Relaxed surfaces of CsLiO (Cmce)

Miller indices refer to the conventional cell with roughly a = 11.7 Å, b = 6.5 Å, c = 6.6 Å. A slab's termination, or an adsorbate's site, needn't be the most stable one. Unless it was free, the lattice is the bulk crystal's, which may come from another functional.

A (100) slab (8 Cs, 8 Li and 8 O atoms), relaxed in r2SCAN+rVV10:
24
Lattice="6.5124 0 0 0 6.4992 0 0 0 25.4906" pbc="T T F"
Cs 3.256 0 8.203
Cs 0 3.25 8.203
Li 5.725 0.783 9.978
O 1.111 1.114 9.99
O 4.367 2.136 9.99
Li 2.469 2.467 9.978
Li 4.044 4.032 9.978
O 2.145 4.364 9.99
O 5.402 5.385 9.99
Li 0.787 5.716 9.978
Cs 3.256 0 11.759
Cs 0 3.25 11.759
Cs 0 0 13.732
Cs 3.256 3.25 13.732
Li 4.044 0.783 15.513
O 2.145 1.114 15.501
O 5.402 2.136 15.501
Li 0.787 2.467 15.513
Li 5.725 4.032 15.513
O 1.111 4.364 15.501
O 4.367 5.385 15.501
Li 2.469 5.716 15.513
Cs 0 0 17.287
Cs 3.256 3.25 17.287

A (100) slab (12 Cs, 12 Li and 12 O atoms), relaxed in r2SCAN+rVV10 with the first 12 atoms held:
36
Lattice="6.5124 0 0 0 6.4992 0 0 0 31.0505" pbc="T T F"
Cs 0 0 13.75
Cs 3.256 3.25 13.75
Li 4.049 0.787 15.525
O 2.149 1.114 15.525
O 5.405 2.136 15.525
Li 0.792 2.462 15.525
Li 5.72 4.037 15.525
O 1.108 4.364 15.525
O 4.364 5.385 15.525
Li 2.464 5.712 15.525
Cs 0 0 17.301
Cs 3.256 3.25 17.301
Cs 3.256 0 8.203
Cs 0 3.25 8.203
Li 5.725 0.783 9.978
O 1.111 1.114 9.99
O 4.367 2.136 9.99
Li 2.469 2.467 9.978
Li 4.044 4.032 9.978
O 2.145 4.364 9.99
O 5.402 5.385 9.99
Li 0.787 5.716 9.978
Cs 3.256 0 11.759
Cs 0 3.25 11.759
Cs 3.256 0 19.292
Cs 0 3.25 19.292
Li 5.725 0.783 21.072
O 1.111 1.114 21.06
O 4.367 2.136 21.06
Li 2.469 2.467 21.072
Li 4.044 4.032 21.072
O 2.145 4.364 21.06
O 5.402 5.385 21.06
Li 0.787 5.716 21.072
Cs 3.256 0 22.847
Cs 0 3.25 22.847
